Relaxed structures from a DFT study of interstitial C in Ge (Fd-3m); at the measured lattice

They can include metastable forms, forms that only their symmetry keeps from distorting, and reference structures, such as a clean host or a free molecule. Many lattices were held, and may come from another functional. Learned potentials proposed many of the starting structures, and made any amorphous part.

A supercell with the defect (1 C and 64 Ge atoms, charge +1, net moment 1 μB), relaxed in r2SCAN:
65
Lattice="-11.3141 0.0001 0 -0.0001 11.3155 0 0 0 -11.3156" pbc="T T T"
Ge -10.715 0.977 -10.719
Ge -4.953 0.714 -10.618
Ge -7.754 3.546 -10.587
Ge -2.158 3.613 -10.572
Ge -10.601 6.329 -10.599
Ge -5.02 6.343 -10.577
Ge -7.81 9.216 -10.63
Ge -2.276 8.966 -10.454
Ge -9.326 10.647 -9.325
Ge -6.366 2.107 -9.186
Ge -9.18 4.942 -9.176
Ge -3.578 4.982 -9.152
Ge -6.396 7.813 -9.193
Ge -3.544 10.631 -9.186
Ge -0.756 2.219 -9.147
Ge -0.691 7.678 -9.114
Ge -7.827 0.676 -7.835
Ge -2.113 0.713 -7.778
Ge -10.596 3.542 -7.752
Ge -4.967 3.52 -7.762
Ge -7.779 6.377 -7.776
Ge -10.621 9.213 -7.805
Ge -4.955 9.199 -7.774
Ge -2.154 6.341 -7.709
Ge -9.178 2.104 -6.38
Ge -3.542 2.107 -6.363
Ge -0.701 4.933 -6.364
Ge -6.362 4.963 -6.367
Ge -9.189 7.814 -6.389
Ge -6.364 10.616 -6.366
Ge -0.706 10.611 -6.369
Ge -3.536 7.813 -6.332
Ge -10.611 0.712 -4.961
Ge -7.757 3.513 -4.973
Ge -2.143 3.546 -4.974
Ge -10.579 6.339 -5.011
Ge -4.895 0.678 -4.904
Ge -4.954 6.378 -4.95
Ge -7.782 9.21 -4.948
Ge -2.1 9.216 -4.919
Ge -6.35 2.104 -3.551
Ge -0.654 2.215 -3.599
Ge -9.145 4.973 -3.584
Ge -0.723 7.676 -3.612
Ge -3.555 4.942 -3.549
Ge -6.34 7.814 -3.54
Ge -9.199 10.633 -3.531
Ge -3.406 10.647 -3.404
Ge -10.462 8.947 -2.265
Ge -10.569 3.601 -2.159
Ge -7.768 0.711 -2.119
Ge -4.978 3.541 -2.133
Ge -7.717 6.337 -2.15
Ge -2.132 6.328 -2.128
Ge -4.924 9.213 -2.108
Ge -2.012 0.975 -2.014
Ge -9.128 2.215 -0.76
C -0.694 0.381 -0.721
Ge -3.582 2.218 -0.658
Ge -6.363 4.933 -0.714
Ge -0.703 4.944 -0.71
Ge -9.114 7.674 -0.691
Ge -3.614 7.678 -0.724
Ge -0.708 9.842 -0.7
Ge -6.36 10.611 -0.708

A supercell with the defect (1 C and 64 Ge atoms, charge +1, net moment 1 μB), relaxed in HSE06:
65
Lattice="-11.3141 0.0001 0 -0.0001 11.3155 0 0 0 -11.3156" pbc="T T T"
Ge -10.721 0.974 -10.723
Ge -4.955 0.712 -10.615
Ge -7.758 3.545 -10.591
Ge -2.16 3.613 -10.57
Ge -10.604 6.331 -10.601
Ge -5.02 6.347 -10.577
Ge -7.811 9.216 -10.627
Ge -2.279 8.967 -10.45
Ge -9.329 10.649 -9.328
Ge -6.367 2.111 -9.188
Ge -9.183 4.943 -9.18
Ge -3.577 4.988 -9.153
Ge -6.397 7.814 -9.191
Ge -3.545 10.632 -9.185
Ge -0.76 2.215 -9.148
Ge -0.691 7.682 -9.116
Ge -7.83 0.681 -7.836
Ge -2.115 0.711 -7.775
Ge -10.599 3.542 -7.755
Ge -4.965 3.522 -7.764
Ge -7.78 6.373 -7.777
Ge -10.619 9.212 -7.805
Ge -4.956 9.199 -7.773
Ge -2.154 6.346 -7.709
Ge -9.181 2.108 -6.378
Ge -3.54 2.112 -6.362
Ge -0.703 4.934 -6.366
Ge -6.362 4.96 -6.367
Ge -9.187 7.812 -6.391
Ge -6.363 10.62 -6.367
Ge -0.706 10.609 -6.368
Ge -3.538 7.814 -6.331
Ge -10.61 0.709 -4.961
Ge -7.76 3.515 -4.97
Ge -2.139 3.546 -4.97
Ge -10.581 6.34 -5.013
Ge -7.778 9.206 -4.951
Ge -4.895 0.682 -4.901
Ge -4.953 6.373 -4.949
Ge -2.104 9.216 -4.918
Ge -0.651 2.211 -3.598
Ge -9.146 4.977 -3.583
Ge -0.724 7.677 -3.613
Ge -6.352 2.108 -3.548
Ge -3.549 4.943 -3.546
Ge -6.339 7.812 -3.541
Ge -9.193 10.631 -3.536
Ge -3.404 10.65 -3.402
Ge -10.454 8.943 -2.273
Ge -10.569 3.602 -2.159
Ge -7.768 0.708 -2.119
Ge -4.975 3.541 -2.13
Ge -7.715 6.338 -2.148
Ge -2.129 6.33 -2.124
Ge -4.924 9.213 -2.11
Ge -2.01 0.973 -2.01
Ge -9.129 2.211 -0.763
C -0.692 0.368 -0.724
Ge -3.582 2.216 -0.655
Ge -6.362 4.934 -0.711
Ge -0.704 4.944 -0.71
Ge -9.113 7.675 -0.69
Ge -3.612 7.683 -0.724
Ge -0.705 9.835 -0.704
Ge -6.361 10.609 -0.708

A supercell with the defect (1 C and 64 Ge atoms, charge +1, net moment 1 μB), relaxed in PBEsol:
65
Lattice="-11.3141 0.0001 0 -0.0001 11.3155 0 0 0 -11.3156" pbc="T T T"
Ge -10.731 0.979 -10.74
Ge -4.956 0.711 -10.615
Ge -7.755 3.548 -10.584
Ge -2.161 3.62 -10.569
Ge -10.605 6.333 -10.603
Ge -5.024 6.352 -10.575
Ge -7.817 9.218 -10.626
Ge -2.282 8.97 -10.447
Ge -9.345 10.655 -9.339
Ge -6.368 2.109 -9.185
Ge -9.186 4.944 -9.179
Ge -6.404 7.817 -9.189
Ge -3.552 10.631 -9.179
Ge -0.766 2.217 -9.149
Ge -3.582 4.993 -9.149
Ge -0.689 7.682 -9.113
Ge -7.835 0.673 -7.843
Ge -2.115 0.71 -7.774
Ge -10.6 3.536 -7.755
Ge -4.965 3.521 -7.764
Ge -7.782 6.371 -7.775
Ge -10.615 9.213 -7.805
Ge -4.96 9.195 -7.769
Ge -2.157 6.349 -7.705
Ge -9.179 2.103 -6.382
Ge -3.541 2.11 -6.362
Ge -0.702 4.934 -6.368
Ge -6.362 4.959 -6.367
Ge -9.185 7.814 -6.389
Ge -6.365 10.621 -6.366
Ge -0.706 10.607 -6.368
Ge -3.539 7.816 -6.325
Ge -10.61 0.708 -4.963
Ge -7.758 3.509 -4.973
Ge -2.145 3.548 -4.972
Ge -10.579 6.338 -5.016
Ge -4.89 0.676 -4.898
Ge -4.955 6.372 -4.947
Ge -7.782 9.209 -4.947
Ge -2.105 9.219 -4.912
Ge -6.348 2.105 -3.551
Ge -0.65 2.216 -3.605
Ge -9.142 4.975 -3.588
Ge -0.725 7.674 -3.616
Ge -3.552 4.944 -3.543
Ge -6.34 7.814 -3.542
Ge -9.198 10.633 -3.531
Ge -3.397 10.657 -3.389
Ge -10.451 8.935 -2.273
Ge -10.566 3.601 -2.161
Ge -7.711 6.333 -2.151
Ge -7.765 0.707 -2.119
Ge -4.975 3.535 -2.128
Ge -2.127 6.331 -2.124
Ge -4.925 9.214 -2.113
Ge -1.995 0.976 -2.001
Ge -9.121 2.216 -0.764
C -0.672 0.373 -0.745
Ge -6.359 4.933 -0.713
Ge -0.702 4.942 -0.711
Ge -9.107 7.67 -0.69
Ge -3.614 7.682 -0.728
Ge -0.702 9.831 -0.701
Ge -6.361 10.607 -0.707
Ge -3.581 2.217 -0.649

A supercell with the defect (1 C and 64 Ge atoms, charge +1, net moment 1 μB), relaxed in RPBE:
65
Lattice="-11.3141 0.0001 0 -0.0001 11.3155 0 0 0 -11.3156" pbc="T T T"
Ge -10.724 0.977 -10.732
Ge -4.958 0.712 -10.617
Ge -7.757 3.548 -10.583
Ge -2.165 3.622 -10.565
Ge -10.608 6.334 -10.604
Ge -5.029 6.352 -10.573
Ge -7.819 9.221 -10.626
Ge -2.29 8.966 -10.439
Ge -9.347 10.656 -9.343
Ge -6.371 2.106 -9.184
Ge -9.187 4.947 -9.179
Ge -6.405 7.822 -9.188
Ge -3.55 10.639 -9.18
Ge -0.766 2.217 -9.147
Ge -3.586 4.996 -9.145
Ge -0.69 7.68 -9.111
Ge -7.837 0.667 -7.845
Ge -2.113 0.711 -7.772
Ge -10.597 3.537 -7.756
Ge -4.966 3.518 -7.763
Ge -7.781 6.373 -7.775
Ge -10.615 9.215 -7.808
Ge -4.958 9.2 -7.771
Ge -2.159 6.35 -7.7
Ge -9.178 2.101 -6.383
Ge -3.543 2.107 -6.359
Ge -0.702 4.93 -6.368
Ge -6.362 4.959 -6.367
Ge -9.184 7.819 -6.391
Ge -6.364 10.624 -6.367
Ge -0.706 10.604 -6.368
Ge -3.54 7.821 -6.323
Ge -10.612 0.709 -4.965
Ge -7.757 3.507 -4.974
Ge -2.147 3.549 -4.971
Ge -10.577 6.34 -5.022
Ge -4.887 0.67 -4.895
Ge -4.955 6.374 -4.948
Ge -7.781 9.215 -4.948
Ge -2.105 9.222 -4.91
Ge -6.347 2.102 -3.552
Ge -0.649 2.216 -3.605
Ge -9.138 4.978 -3.592
Ge -0.726 7.672 -3.619
Ge -3.551 4.947 -3.542
Ge -6.339 7.819 -3.544
Ge -9.198 10.639 -3.531
Ge -3.392 10.658 -3.386
Ge -10.443 8.932 -2.282
Ge -10.563 3.605 -2.165
Ge -7.705 6.335 -2.153
Ge -7.764 0.708 -2.118
Ge -4.973 3.535 -2.132
Ge -2.125 6.332 -2.121
Ge -4.921 9.216 -2.114
Ge -2.001 0.975 -2.007
Ge -9.121 2.216 -0.766
C -0.676 0.362 -0.741
Ge -6.359 4.929 -0.712
Ge -0.702 4.938 -0.711
Ge -9.106 7.668 -0.69
Ge -3.616 7.681 -0.726
Ge -0.702 9.814 -0.702
Ge -6.361 10.604 -0.707
Ge -3.582 2.217 -0.649
